Relaxed structures from a DFT study of the aqueous equilibrium [Hf(OH)6]²⁻ + HF ⇌ [HfF(OH)5]²⁻ + H2O

They can include metastable forms and fragments. Learned potentials proposed many of the starting structures.

A dissolved species (1 F, 5 H, 1 Hf and 5 O atoms, charge -2, singlet), relaxed in B3LYP-D4 in a continuum of water:
12
pbc="F F F"
Hf -0.226 0.006 -0.266
F -1.367 0.452 -1.93
O 1.288 -0.99 -1.339
O 0.651 -0.482 1.581
O -1.584 1.166 0.845
O -1.347 -1.787 -0.257
O 0.986 1.721 -0.604
H 2.091 -0.502 -1.564
H 1.431 -1.052 1.562
H -1.417 1.341 1.781
H -1.154 -2.428 0.44
H 0.649 2.554 -0.248

A dissolved species (1 F, 5 H, 1 Hf and 5 O atoms, charge -2, singlet), relaxed in B3LYP-D4 in a continuum of water:
12
pbc="F F F"
Hf -0.072 -0.223 0.023
F -0.077 -1.71 1.459
O -1.902 -0.821 -0.824
O 1.648 0.553 0.976
O 0.92 -1.673 -1.156
O -1.307 0.995 1.256
O 0.234 1.234 -1.442
H -2.72 -0.41 -0.515
H 1.91 0.175 1.826
H 1.163 -1.418 -2.056
H -0.844 1.542 1.905
H 1.047 1.756 -1.451

A dissolved species (1 F, 5 H, 1 Hf and 5 O atoms, charge -2, singlet), relaxed in B3LYP-D4 in a continuum of water:
12
pbc="F F F"
Hf -0.34 -0.14 -0.046
F -1.811 -1.16 -1.075
O 1.146 0.65 1.213
O -1.439 1.658 -0.208
O -1.392 -0.611 1.712
O 0.635 0.564 -1.789
O 0.72 -1.966 -0.206
H 1.612 -1.99 0.166
H -1.084 -0.29 2.57
H 1.91 1.064 0.788
H 1.312 -0.016 -2.163
H -1.269 2.237 -0.963

A dissolved species (1 F, 5 H, 1 Hf and 5 O atoms, charge -2, singlet), relaxed in B3LYP-D4 in a continuum of water:
12
pbc="F F F"
Hf 0.192 -0.268 0.042
F 1.111 -2.118 0.056
O 1.746 0.539 1.236
O -1.115 -1.18 -1.354
O -0.865 -0.9 1.75
O 1.382 0.496 -1.525
O -1.013 1.451 0.092
H 1.051 0.378 -2.426
H -1.461 -0.293 2.207
H 1.676 0.408 2.191
H -0.859 2.129 -0.58
H -1.843 -0.641 -1.69

A dissolved species (1 F, 5 H, 1 Hf and 5 O atoms, charge -2, singlet), relaxed in B3LYP-D4 in a continuum of water:
12
pbc="F F F"
Hf -0.218 -0.091 0.104
F -1.951 0.62 0.986
O -1.345 -0.742 -1.559
O -0.605 -1.922 1.063
O 1.606 -0.938 -0.491
O 0.789 0.841 1.713
O 0.09 1.643 -1.073
H -1.485 -0.124 -2.289
H -0.003 -2.669 0.946
H 2.212 -0.389 -1.006
H 0.278 1.434 2.28
H 0.633 2.337 -0.674

A dissolved species (1 F, 5 H, 1 Hf and 5 O atoms, charge -2, singlet), relaxed in B3LYP-D4 in a continuum of water:
12
pbc="F F F"
Hf 0.112 -0.195 0.032
F 0.584 -2.064 0.789
O 1.799 -0.509 -1.203
O -1.416 0.064 1.488
O -0.309 1.58 -0.998
O -1.297 -1.101 -1.242
O 1.339 0.745 1.462
H 1.993 0.163 -1.87
H -2.313 -0.18 1.222
H 0.333 2.302 -0.976
H -1.766 -1.902 -0.973
H 0.942 1.098 2.269

A dissolved species (1 F, 5 H, 1 Hf and 5 O atoms, charge -2, singlet), relaxed in B3LYP-D4 in a continuum of water:
12
pbc="F F F"
Hf 0.205 0.047 0.294
F 1.967 -0.053 1.37
O -0.798 -0.051 2.14
O 0.15 -2.068 0.172
O -1.575 0.162 -0.812
O 1.417 0.125 -1.437
O 0.192 2.157 0.41
H 0.622 2.655 -0.298
H -1.764 -0.036 2.16
H -1.966 -0.672 -1.104
H 0.988 0.219 -2.298
H 0.561 -2.485 -0.597

A dissolved species (1 F, 5 H, 1 Hf and 5 O atoms, charge -2, singlet), relaxed in B3LYP-D4 in a continuum of water:
12
pbc="F F F"
Hf -0.137 -0.288 0.083
F -0.836 -2.221 0.286
O -0.983 0.242 1.952
O 0.457 1.661 -0.43
O 0.858 -1.071 -1.617
O -1.942 0.14 -0.915
O 1.579 -0.599 1.271
H -1.917 0.493 1.949
H 2.369 -0.929 0.823
H 1.296 1.979 -0.07
H 1.389 -0.451 -2.134
H -2.134 1.044 -1.197

A dissolved species (1 F, 5 H, 1 Hf and 5 O atoms, charge -2, singlet), relaxed in B3LYP-D4 in a continuum of water:
12
pbc="F F F"
Hf 0.199 0.152 -0.141
F 1.653 1.15 -1.232
O -0.951 1.913 -0.059
O 1.425 -1.559 0.031
O -0.532 -0.378 -2.047
O 1.095 0.768 1.674
O -1.352 -0.939 0.771
H -2.215 -0.512 0.847
H -1.032 2.416 0.762
H 1.724 0.174 2.104
H -1.324 -0.931 -2.077
H 1.31 -2.253 -0.633

A dissolved species with 12 outer waters (1 F, 29 H, 1 Hf and 17 O atoms, charge -2, singlet), relaxed in B3LYP-D4 in a continuum of water:
48
pbc="F F F"
Hf -0.504 -0.263 0.045
F 0.428 -2.096 -0.212
O 1.069 0.395 1.255
O -2.011 -1.041 -1.275
O -1.574 -1.055 1.665
O 0.486 0.489 -1.676
O -1.549 1.561 0.261
H 0.22 0.061 -2.508
H -2.211 -1.755 1.439
H 0.886 0.676 2.177
H -1.1 2.3 -0.192
H -2.748 -0.418 -1.405
O 2.55 2.52 0.331
H 2.005 1.782 0.708
H 2.92 2.111 -0.484
O 0.361 1.215 3.889
H 0.014 0.317 4.098
H -0.427 1.702 3.549
O 0.295 3.192 -1.354
H 0.32 2.242 -1.634
H 1.042 3.225 -0.721
O 3.081 1.136 -2.063
H 3.527 0.27 -1.926
H 2.119 0.904 -1.956
O -0.699 -1.416 -3.585
H -1.257 -1.198 -4.346
H -1.28 -1.314 -2.776
O -3.159 -3.052 0.085
H -2.767 -2.328 -0.482
H -4.116 -2.915 0.038
O -3.921 1.216 -0.974
H -3.951 1.832 -1.72
H -3.063 1.419 -0.508
O 3.325 -1.045 1.141
H 2.487 -0.502 1.203
H 4.018 -0.473 1.502
O -1.831 2.489 2.748
H -2.66 2.132 3.1
H -1.766 2.125 1.816
O -0.672 -1.351 4.129
H -1.052 -1.275 3.2
H -1.44 -1.403 4.716
O 3.951 -1.479 -1.537
H 3.72 -1.379 -0.582
H 3.167 -1.914 -1.942
O 1.606 -2.742 -2.503
H 1.186 -2.588 -1.624
H 0.975 -2.309 -3.111

A dissolved species with 12 outer waters (1 F, 29 H, 1 Hf and 17 O atoms, charge -2, singlet), relaxed in B3LYP-D4 in a continuum of water:
48
pbc="F F F"
Hf -0.56 -0.419 0.007
F 0.533 -2.173 -0.073
O 0.853 0.527 1.255
O -1.88 -1.298 -1.429
O -1.584 -1.33 1.618
O 0.514 0.429 -1.579
O -1.913 1.183 0.21
H 0.211 0.182 -2.47
H -2.377 -0.883 1.944
H 0.61 0.685 2.19
H -1.636 2.046 -0.166
H -2.78 -0.928 -1.399
O 3.109 1.059 -1.802
H 3.487 0.247 -2.204
H 2.133 0.852 -1.728
O -0.233 -1.819 3.845
H -0.761 -1.699 2.998
H -0.83 -2.275 4.456
O 3.508 0.228 0.847
H 2.55 0.312 1.101
H 3.512 0.608 -0.062
O 3.222 -2.334 -0.16
H 3.414 -1.468 0.278
H 2.238 -2.364 -0.158
O -4.246 0.429 -0.862
H -4.761 0.031 -0.145
H -3.412 0.764 -0.422
O -0.05 0.965 3.962
H -0.128 -0.011 4.064
H -0.925 1.247 3.605
O -2.466 1.684 2.776
H -2.689 2.624 2.841
H -2.274 1.525 1.806
O -2.077 -3.95 -1.755
H -2 -2.961 -1.635
H -1.809 -4.106 -2.672
O -0.91 -0.828 -3.881
H -1.499 -0.188 -4.308
H -1.337 -1.019 -2.997
O 1.475 2.997 0.38
H 1.246 2.08 0.706
H 2.143 2.846 -0.306
O 3.954 -1.505 -2.669
H 3.714 -1.882 -1.783
H 4.907 -1.656 -2.756
O -0.909 3.65 -0.784
H -0.021 3.482 -0.377
H -1.264 4.413 -0.305

A dissolved species with 12 outer waters (1 F, 31 H, 1 Hf and 18 O atoms, charge -2, singlet), relaxed in B3LYP-D4 in a continuum of water:
51
pbc="F F F"
Hf 0.55 -0.002 -0.6
F -1.501 -0.248 -0.995
O 0.153 2.089 -0.609
O 1.125 -2.05 -0.534
O 0.79 -0.112 -2.685
O -0.072 -0.282 1.41
O 2.485 0.567 -0.19
O -0.9 -3.797 -0.281
H -0.684 2.408 -0.974
H 1.642 -2.328 -1.312
H 0.026 -0.403 -3.21
H 0.667 -0.33 2.038
H 2.754 1.478 -0.4
H -1.401 -3.35 0.441
H -0.124 -3.184 -0.408
O 2.472 5.208 0.865
H 2.008 6.028 0.636
H 1.771 4.612 1.244
O -1.884 3.738 2.693
H -2.052 2.76 2.611
H -1.957 3.929 3.64
O 2.952 -0.327 2.387
H 2.844 0.062 1.484
H 2.767 -1.281 2.242
O -1.976 -1.172 -3.514
H -1.925 -0.775 -2.62
H -1.956 -2.139 -3.33
O -3.681 -0.354 0.519
H -4.505 -0.259 0.019
H -2.95 -0.289 -0.139
O -1.897 -3.867 -2.799
H -2.78 -4.266 -2.781
H -1.6 -3.851 -1.849
O 0.711 3.357 1.722
H 0.485 2.875 0.882
H -0.159 3.583 2.119
O 2.451 3.381 -1.327
H 1.565 2.978 -1.14
H 2.546 4.072 -0.638
O 2.215 -2.957 1.721
H 2.955 -3.532 1.477
H 1.822 -2.654 0.85
O -2.18 1.076 2.432
H -1.355 0.635 2.09
H -2.88 0.723 1.847
O -1.942 -2.256 1.794
H -1.221 -1.579 1.7
H -2.728 -1.786 1.458
O 2.533 -2.103 -3.142
H 1.9 -1.334 -3.052
H 2.121 -2.689 -3.794

A dissolved species with 12 outer waters (1 F, 31 H, 1 Hf and 18 O atoms, charge -2, singlet), relaxed in B3LYP-D4 in a continuum of water:
51
pbc="F F F"
Hf -0.395 0.644 0.017
F -2.445 0.245 -0.033
O -0.921 2.621 0.5
O 0.326 -1.326 -0.329
O -0.54 0.873 -2.072
O -0.565 -0.023 2.032
O 1.565 1.339 0.096
O -1.605 -3.185 -0.033
H -1.805 2.829 0.835
H 0.733 -1.447 -1.206
H -1.375 0.628 -2.507
H 0.237 -0.402 2.42
H 1.687 2.288 0.29
H -2.029 -2.855 0.791
H -0.871 -2.527 -0.178
O 1.723 -2.45 1.624
H 2.157 -3.241 1.274
H 1.192 -2.079 0.858
O 1.201 4.189 0.664
H 0.327 3.699 0.664
H 1.381 4.382 1.595
O 3.294 -0.155 1.598
H 2.665 0.419 1.088
H 2.811 -1.01 1.683
O -3.857 1.852 1.707
H -3.253 1.779 2.48
H -3.45 1.252 1.049
O 5.177 -0.528 -0.339
H 5.23 -1.477 -0.527
H 4.528 -0.45 0.411
O 3.257 0.764 -1.946
H 2.645 0.982 -1.194
H 4.009 0.305 -1.511
O -3.322 -0.226 -2.568
H -3.206 -1.204 -2.59
H -3.141 -0.006 -1.631
O 1.321 -0.902 -3.085
H 2.116 -0.418 -2.766
H 0.592 -0.282 -2.835
O -1.929 1.529 3.724
H -1.379 0.938 3.134
H -2.238 0.953 4.439
O -2.464 -1.934 2.336
H -2.217 -2.439 3.123
H -1.763 -1.229 2.252
O -2.919 -2.986 -2.403
H -2.499 -3.079 -1.506
H -3.749 -3.481 -2.345
O 1.2 2.621 -3.233
H 0.523 2.015 -2.836
H 2.044 2.193 -3.012
